Relaxed structures: P63/mcm Ti5Si3(0001) on P-6m2 LiPd(0001)

1 cell of Ti5Si3(0001) on 7 of LiPd(0001), with [2-1-10] along [5-4-10]; the film is strained by −1.8% and −1.8% in the plane and +0.9% along its normal. The learned potential PET-MAD placed the film on the substrate, for up to three pairs of terminations. DFT then relaxed up to 6 Å on each side of the interface, with the rest of the substrate held and the rest of the film rigid, and the same atoms of each slab alone.

The interface (21 Li, 21 Pd, 15 Si and 25 Ti atoms), relaxed in r2SCAN+rVV10:
82
Lattice="-1.3801 7.1713 0 -5.5204 -4.7808 0 0 0 38.4" pbc="T T F"
Li -4.14 -2.397 7.676
Li -5.52 -0.007 7.676
Li -2.76 -0.007 7.676
Li -4.14 2.384 7.676
Li -1.38 2.384 7.676
Li -2.76 4.774 7.676
Li -1.38 7.165 7.676
Pd -5.521 -3.193 9.583
Pd -4.141 -0.803 9.583
Pd -1.38 -0.803 9.583
Pd -5.521 1.588 9.583
Pd -2.76 1.588 9.583
Pd -4.14 3.978 9.583
Pd -1.38 3.978 9.583
Li -4.137 -2.391 11.639
Li -5.517 -0.001 11.639
Li -2.757 -0.001 11.639
Li -6.897 2.39 11.639
Li -4.137 2.39 11.639
Li -1.377 2.39 11.639
Li -2.757 4.78 11.639
Pd -1.349 -0.792 13.646
Pd -5.524 1.57 13.642
Pd -1.387 4.005 13.648
Pd -4.126 4.052 13.641
Pd -5.466 -3.229 13.668
Pd -4.198 -0.823 13.671
Pd -2.759 1.602 13.75
Li -2.815 -0.403 15.525
Li -4.649 2.776 15.53
Li -0.877 2.622 15.559
Li -2.71 4.598 15.842
Li -0.254 0.078 15.884
Li -5.378 0.228 15.882
Li -4.122 -2.287 16.585
Pd -2.811 1.719 16.566
Pd -1.836 -0.426 17.862
Pd -5.122 1.907 17.877
Pd -1.432 3.595 17.866
Pd -5.475 -3.334 18.52
Pd -4.424 -0.648 18.535
Pd -3.991 4.268 18.532
Ti -2.796 1.696 19.107
Ti -1.427 5.677 19.13
Ti -5.895 -1.684 20.626
Ti -2.794 -1.109 20.635
Si -4.719 0.577 20.609
Si -0.871 0.59 20.605
Ti -5.227 3.088 20.629
Si -2.805 3.913 20.621
Ti -1.418 5.682 21.842
Ti -2.797 1.689 21.852
Si -5.015 2.055 23.149
Si -1.378 3.433 23.145
Ti -5.548 -3.475 23.152
Ti -4.52 -0.511 23.155
Si -2.003 -0.406 23.152
Ti -3.848 4.288 23.157
Ti -2.798 1.695 24.434
Ti -1.418 5.678 24.431
Ti -5.896 -1.698 25.715
Ti -2.807 -1.1 25.714
Si -4.721 0.53 25.715
Si -0.828 0.61 25.714
Ti -5.213 3.099 25.714
Si -2.846 3.942 25.714
Ti -2.798 1.696 27.001
Ti -1.419 5.677 27.002
Ti -5.545 -3.473 28.253
Ti -4.52 -0.514 28.253
Si -1.998 -0.402 28.289
Si -5.015 2.049 28.288
Si -1.383 3.436 28.291
Ti -3.853 4.289 28.255
Ti -2.8 1.695 29.699
Ti -1.417 5.68 29.699
Ti -5.85 -1.709 30.698
Ti -2.838 -1.128 30.699
Ti -5.223 3.144 30.697
Si -4.719 0.519 30.805
Si -0.819 0.622 30.803
Si -2.856 3.946 30.801

The strained slab of P63/mcm Ti5Si3(0001) alone (15 Si and 25 Ti atoms), relaxed in r2SCAN+rVV10:
40
Lattice="-1.3801 7.1713 0 -5.5204 -4.7808 0 0 0 25.6" pbc="T T F"
Ti -2.797 1.687 7.023
Ti -1.417 5.674 7.023
Si -4.722 0.535 8.206
Si -0.835 0.599 8.207
Si -2.832 3.931 8.202
Ti -5.9 -1.699 8.509
Ti -2.795 -1.098 8.505
Ti -5.212 3.081 8.507
Ti -2.798 1.689 9.569
Ti -1.418 5.672 9.569
Ti -5.554 -3.487 10.903
Ti -4.522 -0.51 10.903
Si -2.007 -0.415 10.927
Si -5.015 2.054 10.927
Si -1.372 3.425 10.928
Ti -3.84 4.28 10.901
Ti -2.799 1.687 12.184
Ti -1.418 5.673 12.183
Ti -5.896 -1.704 13.476
Ti -2.808 -1.106 13.475
Si -4.722 0.524 13.476
Si -0.828 0.605 13.475
Ti -5.213 3.093 13.474
Si -2.846 3.936 13.474
Ti -2.798 1.69 14.762
Ti -1.419 5.671 14.762
Ti -5.545 -3.479 16.014
Ti -4.52 -0.52 16.014
Si -1.999 -0.408 16.049
Si -5.015 2.043 16.048
Ti -3.853 4.283 16.015
Si -1.384 3.43 16.052
Ti -2.8 1.689 17.459
Ti -1.418 5.674 17.46
Ti -5.85 -1.715 18.459
Ti -2.839 -1.133 18.46
Ti -5.223 3.138 18.458
Si -4.72 0.513 18.566
Si -0.819 0.616 18.564
Si -2.857 3.94 18.562

The interface (21 Li, 21 Pd, 15 Si and 25 Ti atoms), relaxed in r2SCAN+rVV10:
82
Lattice="-1.3801 7.1713 0 -5.5204 -4.7808 0 0 0 38.4" pbc="T T F"
Li -4.14 -2.397 7.241
Li -5.52 -0.007 7.241
Li -2.76 -0.007 7.241
Li -4.14 2.384 7.241
Li -1.38 2.384 7.241
Li -2.76 4.774 7.241
Li -1.38 7.165 7.241
Pd -5.521 -3.193 9.147
Pd -4.141 -0.803 9.147
Pd -1.38 -0.803 9.147
Pd -5.521 1.588 9.147
Pd -2.76 1.588 9.147
Pd -4.14 3.978 9.147
Pd -1.38 3.978 9.147
Li -4.137 -2.391 11.204
Li -5.517 -0.001 11.204
Li -2.757 -0.001 11.204
Li -6.897 2.39 11.204
Li -4.137 2.39 11.204
Li -1.377 2.39 11.204
Li -2.757 4.78 11.204
Pd -5.483 -3.201 13.207
Pd -4.17 -0.821 13.209
Pd -2.762 1.595 13.176
Pd -4.147 4.024 13.208
Pd -1.385 -0.761 13.273
Pd -5.489 1.578 13.274
Pd -1.407 3.966 13.27
Li -3.152 0.11 15.195
Li -1.28 2 15.191
Li -3.853 2.673 15.195
Li -5.671 -0.111 15.311
Li -6.735 2.317 15.309
Li -2.784 4.959 15.307
Li -4.142 -2.39 15.498
Pd -1.814 -0.367 17.092
Pd -4.934 1.749 17.096
Pd -1.547 3.391 17.096
Pd -5.349 -3.453 17.667
Pd -4.464 -0.822 17.668
Pd -4.007 4.27 17.67
Ti -1.385 5.572 18.208
Pd -2.765 1.588 18.608
Si -4.699 0.445 19.743
Si -0.807 0.488 19.741
Si -2.792 3.837 19.742
Ti -5.874 -1.797 19.81
Ti -2.765 -1.195 19.811
Ti -5.179 2.982 19.809
Ti -1.386 5.574 20.977
Ti -2.766 1.59 21.102
Ti -5.528 -3.578 22.285
Ti -4.481 -0.604 22.284
Si -1.966 -0.525 22.334
Si -4.997 1.956 22.332
Si -1.333 3.34 22.333
Ti -3.808 4.173 22.284
Ti -2.766 1.591 23.621
Ti -1.386 5.575 23.605
Ti -5.864 -1.801 24.897
Ti -2.775 -1.203 24.896
Si -4.689 0.427 24.897
Si -0.796 0.507 24.896
Ti -5.181 2.996 24.896
Si -2.814 3.839 24.896
Ti -2.766 1.593 26.176
Ti -1.387 5.574 26.18
Si -1.983 -0.496 27.44
Si -4.967 1.955 27.442
Si -1.351 3.313 27.445
Ti -5.515 -3.586 27.468
Ti -4.495 -0.612 27.467
Ti -3.81 4.188 27.467
Ti -1.387 5.577 28.743
Ti -2.769 1.592 28.88
Ti -5.823 -1.794 29.849
Ti -2.79 -1.238 29.848
Ti -5.206 3.033 29.847
Si -4.706 0.454 30.099
Si -0.811 0.486 30.1
Si -2.784 3.84 30.098
Ti -1.39 5.579 31.267

The strained slab of P63/mcm Ti5Si3(0001) alone (15 Si and 25 Ti atoms), relaxed in r2SCAN+rVV10:
40
Lattice="-1.3801 7.1713 0 -5.5204 -4.7808 0 0 0 25.92" pbc="T T F"
Ti -1.39 5.572 6.564
Si -4.686 0.416 7.704
Si -0.795 0.516 7.705
Si -2.824 3.835 7.71
Ti -5.872 -1.783 8.006
Ti -2.754 -1.206 8.01
Ti -5.198 2.979 8.008
Ti -2.77 1.586 8.943
Ti -1.387 5.575 9.083
Ti -5.521 -3.593 10.374
Ti -4.501 -0.608 10.375
Si -1.985 -0.495 10.409
Si -4.966 1.953 10.409
Si -1.357 3.311 10.406
Ti -3.807 4.188 10.376
Ti -2.769 1.589 11.676
Ti -1.389 5.573 11.662
Ti -5.867 -1.802 12.963
Ti -2.778 -1.204 12.963
Si -4.692 0.425 12.963
Si -0.799 0.506 12.962
Ti -5.184 2.994 12.962
Si -2.817 3.837 12.962
Ti -2.769 1.591 14.243
Ti -1.39 5.573 14.246
Ti -5.518 -3.588 15.534
Ti -4.498 -0.614 15.534
Si -1.986 -0.497 15.507
Si -4.97 1.954 15.508
Si -1.354 3.312 15.511
Ti -3.813 4.187 15.533
Ti -1.39 5.575 16.809
Ti -2.772 1.59 16.946
Ti -5.826 -1.795 17.915
Ti -2.793 -1.239 17.914
Ti -5.209 3.031 17.913
Si -4.709 0.452 18.166
Si -0.814 0.484 18.166
Si -2.787 3.838 18.164
Ti -1.393 5.578 19.333

The interface (21 Li, 21 Pd, 15 Si and 25 Ti atoms), relaxed in r2SCAN+rVV10:
82
Lattice="-1.3801 7.1713 0 -5.5204 -4.7808 0 0 0 38.4" pbc="T T F"
Li -4.14 -2.397 7.393
Li -5.52 -0.007 7.393
Li -2.76 -0.007 7.393
Li -4.14 2.384 7.393
Li -1.38 2.384 7.393
Li -2.76 4.774 7.393
Li -1.38 7.165 7.393
Pd -5.521 -3.193 9.3
Pd -4.141 -0.803 9.3
Pd -1.38 -0.803 9.3
Pd -5.521 1.588 9.3
Pd -2.76 1.588 9.3
Pd -4.14 3.978 9.3
Pd -1.38 3.978 9.3
Li -4.137 -2.391 11.356
Li -5.517 -0.001 11.356
Li -2.757 -0.001 11.356
Li -6.897 2.39 11.356
Li -4.137 2.39 11.356
Li -1.377 2.39 11.356
Li -2.757 4.78 11.356
Pd -5.519 -3.193 13.375
Pd -4.147 -0.787 13.388
Pd -1.372 -0.789 13.388
Pd -5.521 1.598 13.412
Pd -2.768 1.603 13.376
Pd -4.141 3.982 13.388
Pd -1.37 3.993 13.376
Li -1.38 2.393 15.343
Li -4.146 -2.388 15.383
Li -2.758 0.007 15.382
Li -2.758 4.783 15.382
Li -5.544 0.043 15.499
Li -6.851 2.396 15.501
Li -4.158 2.356 15.495
Pd -5.555 -3.173 17.492
Pd -4.139 -0.828 17.484
Pd -1.413 -0.775 17.48
Pd -2.744 1.618 17.486
Pd -4.116 4.01 17.482
Pd -1.379 3.958 17.485
Pd -5.525 1.598 18.218
Si -5.495 -0.628 19.523
Si -0.571 0.293 19.533
Si -3.617 2.74 19.524
Ti -4.151 -2.78 19.661
Ti -3.107 0.208 19.663
Ti -2.424 4.982 19.662
Ti -1.389 2.398 20.675
Ti -5.526 1.597 20.842
Si -4.955 -3.463 22.121
Ti -4.476 -0.985 22.102
Ti -1.392 -0.411 22.103
Si -3.297 1.242 22.126
Ti -3.817 3.803 22.1
Si -1.433 4.625 22.125
Ti -5.53 1.599 23.405
Ti -1.387 2.395 23.391
Ti -4.142 -2.776 24.69
Si -5.482 -0.649 24.691
Ti -3.109 0.196 24.691
Si -0.597 0.29 24.69
Si -3.606 2.763 24.689
Ti -2.434 4.986 24.689
Ti -5.528 1.599 25.976
Ti -1.39 2.396 25.975
Si -4.941 -3.471 27.227
Si -3.311 1.233 27.228
Si -1.431 4.642 27.227
Ti -4.482 -0.996 27.266
Ti -1.397 -0.402 27.266
Ti -3.804 3.801 27.267
Ti -5.528 1.599 28.577
Ti -1.39 2.396 28.577
Ti -4.132 -2.767 29.667
Ti -3.11 0.179 29.667
Ti -2.451 4.993 29.667
Si -5.508 -0.638 29.918
Si -0.581 0.307 29.919
Si -3.602 2.739 29.92
Ti -5.532 1.603 31.126
Ti -1.389 2.398 31.126

The strained slab of P63/mcm Ti5Si3(0001) alone (15 Si and 25 Ti atoms), relaxed in r2SCAN+rVV10:
40
Lattice="-1.3801 7.1713 0 -5.5204 -4.7808 0 0 0 25.6" pbc="T T F"
Si -5.444 -0.662 6.963
Si -0.629 0.264 6.953
Si -3.614 2.802 6.96
Ti -4.157 -2.792 7.169
Ti -3.116 0.217 7.167
Ti -2.413 4.981 7.165
Ti -5.532 1.601 8.111
Ti -1.388 2.393 8.111
Si -4.955 -3.482 9.56
Ti -4.478 -0.996 9.576
Ti -1.4 -0.403 9.572
Si -3.316 1.252 9.557
Ti -3.807 3.805 9.575
Si -1.416 4.635 9.555
Ti -5.529 1.597 10.837
Ti -1.389 2.396 10.837
Ti -4.143 -2.776 12.13
Si -5.482 -0.649 12.131
Ti -3.11 0.196 12.131
Si -0.598 0.29 12.13
Si -3.607 2.763 12.13
Ti -2.435 4.986 12.13
Ti -5.528 1.599 13.416
Ti -1.391 2.396 13.416
Si -4.942 -3.471 14.667
Ti -4.482 -0.996 14.706
Ti -1.397 -0.402 14.706
Si -3.312 1.233 14.668
Ti -3.805 3.801 14.708
Si -1.432 4.642 14.667
Ti -5.529 1.599 16.017
Ti -1.39 2.396 16.017
Ti -4.132 -2.767 17.108
Ti -3.111 0.179 17.107
Ti -2.452 4.993 17.108
Si -5.509 -0.638 17.358
Si -0.582 0.307 17.359
Si -3.603 2.739 17.36
Ti -5.532 1.603 18.566
Ti -1.389 2.398 18.566
